Relaxed structures from a DFT study of an O vacancy near the interface of amorphous HfO2 on amorphous InGa3Zn2O8

They can include metastable forms and reference structures, such as a clean host or a free molecule. Learned potentials proposed many of the starting structures, and made any amorphous part.

A periodic cell (Ga60Hf80In20O319Zn40), relaxed in HSE06:
519
Lattice="11 11 0 -11 11 0 0 0 25.96" pbc="T T T"
O 6.2 8.443 0.022
Ga 1.084 4.934 0.134
Ga 0.823 15.849 0.158
O 0.629 1.305 0.393
O -5.257 8.738 0.41
O 0.655 12.316 0.398
O -1.494 5.895 0.543
Ga 1.684 9.247 0.476
Ga -9.297 9.399 0.536
O -6.876 11.021 0.641
O 0.279 8.007 0.713
O 4.251 10.967 0.656
O 4.382 16.699 0.744
O 4.381 5.754 0.818
O -7.787 8.366 0.913
O 3.366 8.443 0.873
O -0.771 16.853 0.915
O 0.316 19.183 0.93
Zn 4.739 12.85 1.018
Zn -6.246 12.861 0.991
In -1.215 2.435 1.139
In -1.236 13.42 1.138
O -3.21 9.882 1.174
O 7.719 9.947 1.297
Zn -3.654 11.74 1.641
Zn 7.305 11.837 1.696
O 1.74 16.497 1.67
O -3.884 16.832 1.704
O -3.977 5.851 1.781
Zn -4.011 7.933 1.785
Zn 7.039 7.974 1.759
In -1.204 9.67 1.768
Ga 0.665 6.563 1.884
Ga -6.412 9.628 1.864
O 1.015 10.263 1.908
In -1.227 20.76 1.855
O -9.95 10.376 1.992
Ga 4.434 9.744 2.07
Ga 1.385 12.21 2.141
Ga -9.577 12.267 2.127
O 6.194 13.576 2.139
Zn 5.61 15.544 2.06
Zn -5.373 15.564 2.06
O 3.12 12.968 2.205
O -4.885 13.646 2.177
O -7.816 12.905 2.254
Ga 0.43 17.764 2.266
O 0.606 2.937 2.449
Ga -2.165 5.654 2.428
O -2.141 7.764 2.426
O 0.556 13.975 2.401
O -2.065 18.733 2.387
O -2.121 3.736 2.51
In 3.518 6.731 2.522
O -1.665 11.781 2.457
O 9.336 11.836 2.469
In 3.38 17.719 2.513
O -2.119 14.726 2.564
Ga -2.177 16.623 2.56
Zn 2.539 14.786 2.7
O -5.853 7.94 2.898
O 5.198 8.065 2.871
O -5.139 10.96 2.866
O 1.716 7.674 2.956
O 5.724 11.004 2.987
O -0.354 5.734 3.176
O 1.64 18.794 3.201
O -7.552 10.005 3.383
O 4.134 15.826 3.376
Zn 2.96 3.316 3.485
O 4.203 4.897 3.494
O 3.277 10.08 3.468
O -0.472 16.762 3.545
Zn -3.516 13.878 3.573
Zn 7.529 13.919 3.571
Ga 1.446 9.517 3.671
Ga -9.393 9.621 3.711
Zn -6.871 11.774 3.691
Zn 3.998 11.938 3.72
Ga 0.158 4.082 3.814
O -0.667 9.557 3.939
Ga 0.078 15.031 3.871
O -0.796 20.629 4
O -9.794 11.677 4.117
O 1.142 11.709 4.052
O -2.878 17.047 4.327
O -2.618 5.92 4.364
Ga -4.255 10.585 4.419
In -1.974 7.915 4.502
Ga 6.726 10.652 4.464
In -0.937 11.725 4.465
In 10.092 11.776 4.481
In -2.01 18.955 4.518
O 1.808 15.203 4.588
O 1.841 4.39 4.673
Ga -5.595 7.822 4.71
Ga 5.422 7.891 4.736
O -3.942 8.834 4.715
O 7.046 8.884 4.73
O 3.441 6.996 4.893
O -2.995 11.884 4.936
O 3.42 17.805 4.921
O -0.718 2.968 5.007
O 8.031 11.922 4.952
O -0.8 13.908 5.029
O -7.375 13.034 5.086
O -4.405 14.535 5.108
O 6.618 14.531 5.098
Ga 3.382 15.963 5.168
Ga 3.433 5.199 5.277
O 3.664 12.916 5.289
Ga -3.739 5.153 5.544
O 1.544 9.222 5.53
Ga -3.838 16.178 5.571
O 1.636 20.288 5.58
O -5.068 6.391 5.69
O 5.815 6.409 5.732
O -5.233 11.23 5.866
O 5.854 11.249 5.977
In -9.109 12.204 6.022
In 1.861 12.228 5.992
Zn -5.977 13.897 6.128
Ga 2.724 18.958 6.132
Ga 2.764 8.096 6.189
Zn 5.071 13.871 6.154
O -6.457 8.626 6.335
O 4.576 8.706 6.378
O -1.297 7.883 6.463
O -0.226 11.294 6.541
O -1.28 18.877 6.458
O -0.202 0.311 6.562
Zn 0.001 20.309 6.645
Zn -0.019 9.301 6.684
Ga -3.617 12.065 6.72
Ga -0.53 3.394 6.774
Ga 7.45 12.098 6.753
Ga -0.581 14.371 6.784
O 4.053 15.478 6.835
O 4.042 4.51 6.873
Ga -6.268 10.318 7.065
Ga 4.735 10.403 7.125
O 1.072 2.623 7.302
O -0.45 5.13 7.303
O -3.059 5.166 7.291
O 1.011 13.597 7.317
O -0.491 16.11 7.299
O -3.097 16.186 7.284
Zn -5.341 7.16 7.394
Zn 5.659 7.238 7.435
O 2.983 10.941 7.353
O -7.954 11.023 7.368
O -4.734 13.284 7.539
O -1.894 2.325 7.562
Ga -1.879 6.584 7.621
O -1.953 13.316 7.556
O 6.324 13.309 7.58
Ga -1.884 17.588 7.618
O 2.064 7.415 7.734
O -2.733 10.744 7.748
O 2.011 18.387 7.716
O 8.292 10.76 7.799
O -3.617 7.617 8.235
O 7.399 7.646 8.234
Ga -1.138 11.648 8.161
Ga 9.903 11.641 8.192
Zn 0.924 5.889 8.3
Zn 0.9 16.853 8.29
O -5.225 10.385 8.547
O 5.765 10.397 8.626
O 0.416 20.784 8.647
In -3.301 3.588 8.681
O 0.408 9.766 8.653
In -3.341 14.583 8.659
Ga 4.2 4.66 8.814
Ga -3.574 9.394 8.825
Ga 4.208 15.64 8.766
O -6.467 6.623 8.878
O 4.548 6.647 8.91
Ga 7.45 9.412 8.863
Ga -8.802 10.333 8.876
Ga 2.187 10.314 8.9
Zn 1.766 2.646 9.024
Zn 1.765 13.638 9.011
O -0.805 6.878 9.219
Zn -5.551 12.498 9.163
Zn 5.482 12.535 9.198
O -7.237 13.863 9.17
O 3.76 13.855 9.159
O -0.805 17.875 9.21
Ga 2.836 18.364 9.437
Ga 2.855 7.382 9.478
O -7.548 9.156 9.536
O 2.373 5.457 9.62
O 3.452 9.171 9.601
O -4.991 15.623 9.587
O 6.012 15.612 9.566
O 2.356 16.444 9.606
Ga -0.291 8.676 10.008
O -9.049 11.762 9.96
O 1.944 11.76 9.959
O -1.12 11.972 9.996
O 9.903 11.979 10.026
Ga -0.267 19.673 10.001
O -2.071 9.31 10.098
O 8.961 9.303 10.129
O -3.849 13.046 10.073
O 7.187 13.048 10.104
In -4.682 6.624 10.178
In 6.325 6.638 10.205
O -2.141 15.15 10.427
O -2.14 4.152 10.458
O -4.6 8.831 10.461
O 6.438 8.834 10.487
O 1.327 7.819 10.613
O 1.34 18.822 10.608
Ga -1.454 5.859 10.69
Ga -6.171 9.856 10.667
Ga 4.873 9.889 10.672
Ga -1.449 16.853 10.678
O 1.119 3.138 10.762
O -6.193 11.672 10.757
O 4.829 11.708 10.788
O 1.121 14.132 10.755
Ga -2.703 11.947 10.996
Ga 8.321 11.937 11.026
Zn -10.52 11.436 11.125
Zn 0.458 11.445 11.104
O -2.863 6.857 11.164
In -7.691 12.985 11.207
In 3.298 12.987 11.199
O -2.853 17.847 11.177
Ga 1.837 4.786 11.427
Ga 1.841 15.784 11.411
Zn -3.767 14.49 11.536
Zn 7.237 14.475 11.566
O 3.535 4.008 11.707
O -0.041 5.308 11.712
Ga -3.068 8.821 11.65
Ga 7.967 8.803 11.685
O 3.535 15.005 11.71
O -0.027 16.316 11.693
O 0.069 9.591 11.848
O -5.904 6.641 11.864
O 5.084 6.67 11.877
O 0.103 20.599 11.868
In -0.723 14.157 12.044
In -0.723 3.151 12.061
O -3.31 10.698 12.193
O 7.723 10.683 12.22
O -6.54 9.327 12.364
O 4.542 9.373 12.387
Ga 4.728 5.052 12.536
Ga 1.123 8.029 12.497
O -2.641 13.114 12.482
O 8.367 13.106 12.514
Ga 1.137 19.033 12.5
Ga 4.727 16.038 12.55
O -0.011 1.286 12.809
O 2.102 6.315 12.83
O -0.015 12.297 12.79
O 2.114 17.319 12.836
O 2.805 11.941 12.913
O -8.182 11.958 12.935
O -4.759 15.129 12.972
O 6.236 15.107 13.002
Zn -5.326 8.045 13.163
Zn 5.706 8.056 13.194
O 1.272 3.709 13.334
O -3.425 8.26 13.335
O 1.278 14.714 13.331
O -0.415 7.387 13.416
O 7.612 8.239 13.373
O -0.403 18.398 13.413
Zn -0.606 10.445 13.454
Zn 10.406 10.425 13.481
Zn -7.551 10.221 13.622
Zn 3.463 10.228 13.61
O -1.289 15.212 13.824
O -1.288 4.188 13.868
Hf 0.256 5.506 13.892
Hf 0.264 16.519 13.88
Hf 1.544 1.926 14.117
O 2.103 8.618 14.051
Hf -3.582 11.819 14.081
Hf 7.431 11.809 14.106
Hf 1.561 12.925 14.103
O 2.096 19.613 14.078
O 4.318 5.246 14.383
O 4.325 16.237 14.402
Zn -2.089 7.473 14.471
Zn -2.072 18.454 14.544
Hf 3.189 6.929 14.707
O -2.056 10.709 14.719
O 8.953 10.702 14.742
O -5.277 13.045 14.71
Hf 3.18 17.917 14.72
O 5.735 13.026 14.762
O -6.077 7.939 14.953
O 4.93 7.937 14.974
O 0.578 10.864 15.035
Hf -5.221 15.037 15.044
O -10.435 10.852 15.087
Hf 5.779 15.016 15.067
O -4.879 10.631 15.23
O 6.153 10.619 15.278
O -2.541 13.153 15.335
O 1.687 5.657 15.367
O 8.46 13.136 15.37
O 1.671 16.67 15.382
O -7.685 10.572 15.52
O 3.326 10.564 15.51
O -8.01 13.416 15.52
O 3.017 13.396 15.511
O -3.627 5.032 15.647
O -3.638 16.078 15.603
O -0.899 16.951 15.632
O 0.341 2.278 15.742
O -0.882 5.923 15.655
O 0.365 13.27 15.727
Hf -1.834 15.094 15.831
Hf -1.807 4.063 15.884
O -3.035 7.913 16.091
Hf 1.59 9.49 16.136
Hf -1.046 11.892 16.091
Hf 9.948 11.872 16.129
Hf -6.407 12 16.104
Hf -9.406 9.461 16.158
Hf 4.626 11.953 16.153
O -3.02 18.9 16.177
Hf -4.839 8.875 16.387
Hf 6.184 8.862 16.433
O 2.696 7.678 16.594
O 2.718 18.677 16.61
O 0.019 8.127 16.651
O 0.009 19.129 16.73
O -5.574 14.98 17.027
O -0.021 4.125 17.149
Hf 0.724 6.229 17.065
Hf 1.841 14.003 17.146
O 5.444 15.01 17.077
O -0.027 15.129 17.094
Hf 0.696 17.213 17.101
Hf 1.819 2.998 17.175
O -0.819 10.406 17.449
O 10.098 10.414 17.529
O -5.492 7.205 17.553
O 5.492 7.218 17.57
Hf -1.844 8.56 17.623
O -5.055 12.242 17.581
O 6.002 12.238 17.631
O -2.548 15.282 17.736
O -2.528 4.346 17.82
Hf -4.179 5.619 17.81
O -3.476 9.763 17.795
Hf -4.139 16.638 17.809
Hf -1.853 19.507 17.775
O -1.455 1.902 17.897
O -6.04 9.729 17.874
O 7.488 9.687 17.924
O 4.938 9.767 17.869
O -8.805 10.072 17.898
O 2.209 10.079 17.882
O -1.461 12.829 17.884
O -7.498 12.895 17.898
O 3.546 12.9 17.893
O 2.204 4.85 18.016
O 2.197 15.838 18.014
Hf 3.683 8.129 18.427
O 1.059 1.725 18.537
Hf -7.303 8.094 18.459
O 1.094 12.753 18.508
O -2.763 6.942 18.635
O -2.752 17.848 18.702
Hf 5.322 13.845 18.831
Hf -5.719 13.858 18.794
O -0.224 5.811 18.891
Hf -0.936 14.644 18.923
O -0.235 16.766 18.931
Hf -0.942 3.714 18.987
O 1.66 7.557 18.997
O 1.677 18.514 19.005
Hf -4.59 10.946 19.146
Hf 6.455 10.964 19.23
Hf -0.905 11.394 19.24
Hf -8.307 11.486 19.32
Hf 2.723 11.508 19.302
Hf 10.116 11.483 19.257
O -4.92 15.785 19.425
O -0.865 8.528 19.465
O 6.155 15.77 19.49
O -0.861 19.41 19.57
O 3.834 6.489 19.671
O 3.86 17.436 19.671
O -4.085 13.123 19.791
O 6.966 13.152 19.839
Hf 1.789 5.663 19.913
Hf 1.795 16.62 19.927
O -6.355 11.939 19.974
O 4.68 11.949 19.988
O -7.694 9.424 20.098
O 3.299 9.448 20.09
O -2.654 10.818 20.068
O 0.83 10.81 20.147
O 8.405 10.829 20.116
O -10.206 10.771 20.167
O 0.777 3.912 20.303
Hf -1.537 6.676 20.268
O 0.759 14.879 20.305
O -2.117 15.51 20.313
O -1.069 13.045 20.429
O -6.793 14.448 20.433
O -1.094 2.132 20.482
O -2.011 4.681 20.517
Hf 0.986 8.812 20.537
O 4.238 14.439 20.463
Hf -1.537 17.5 20.466
Hf 0.968 19.77 20.532
O -4.863 9.668 20.748
O 6.166 9.755 20.909
O -8.628 12.594 21.131
O 2.413 12.602 21.117
Hf 4.732 5.341 21.163
Hf 4.745 16.321 21.21
O 0.358 6.818 21.26
Hf -3.438 14.282 21.298
Hf 7.579 14.369 21.342
O 0.409 17.774 21.287
O -2.929 18.689 21.353
O -2.811 7.645 21.509
Hf 0.603 13.263 21.516
Hf 0.593 2.329 21.566
O 2.647 5.606 21.734
Hf -2.944 9.643 21.734
O 2.665 16.582 21.748
O -0.717 9.546 21.837
Hf 8.127 9.645 21.804
Hf -6.561 9.062 21.89
Hf 4.399 9.059 21.866
O -5.788 7.154 22.045
O 5.285 7.186 22.027
Hf -6.778 12.997 21.988
Hf 4.235 13.016 22.029
O -4.386 15.933 21.994
O -0.699 20.456 21.951
O -4.324 5.025 22.072
O 2.297 8.441 22.12
O 2.297 19.428 22.125
O -6.672 10.963 22.53
O 4.269 10.971 22.539
O -4.778 13.151 22.52
O 6.244 13.202 22.532
O -1.889 16.735 22.54
O -2.291 13.761 22.887
O -6.772 14.962 22.881
O 4.259 14.985 22.936
O -2.308 2.914 22.963
Hf -3.784 17.711 22.971
Hf 1.606 6.765 23.076
Hf -3.951 6.863 23.105
O 0.505 14.454 23.109
Hf 1.626 17.774 23.066
O 0.415 0.961 23.235
O 0.522 3.471 23.176
O -4.283 8.939 23.212
O 0.433 11.943 23.222
O 7.118 8.766 23.445
O -2.01 6.064 23.531
O -2.379 10.631 23.45
O 8.674 10.763 23.465
Hf -0.312 10.135 23.695
Hf -1.316 15.303 23.804
Hf -0.311 21.156 23.757
O 0.288 8.192 23.862
O -6.854 8.89 24.049
O 4.239 8.914 24.009
O -7.821 12.679 23.988
O 3.155 12.694 24.026
O 0.376 19.208 24.011
Hf -1.28 4.294 24.064
O 3.084 6.345 24.41
Hf -3.916 13.196 24.435
O 3.056 17.323 24.421
O 0.355 5.782 24.506
O 5.755 5.97 24.532
Hf 7.078 13.236 24.462
O 0.269 16.783 24.491
O -5.203 6.046 24.608
Hf -7.05 10.844 24.565
Hf 3.905 10.844 24.569
Hf 1.309 2.143 24.695
Hf 4.179 4.482 24.743
O 6.064 11.332 24.716
Hf 1.262 13.162 24.678
O -4.905 11.299 24.779
Hf 4.116 15.475 24.837
O -2.631 17.796 24.783
O 1.882 10.248 24.922
O -9.155 10.335 24.935
O -3.005 15.01 24.914
O -3.125 7.68 25.036
Hf -1.087 7.326 25.147
Hf -3.496 9.775 25.071
Hf 7.496 9.958 25.121
O -2.991 3.926 25.155
Hf -6.527 7.448 25.436
Hf 4.573 7.474 25.372
O -1.32 9.526 25.425
O -5.575 14.012 25.409
O 5.38 13.993 25.437
Hf -0.84 18.362 25.38
O 2.416 3.776 25.477
O -0.35 14.474 25.519
O 2.301 14.809 25.476
O -1.414 20.434 25.451
O -0.216 3.526 25.629
Zn -3.744 16.512 25.805
Zn -3.585 5.603 25.872
O 8.23 12.3 25.88
O -2.78 12.456 25.949
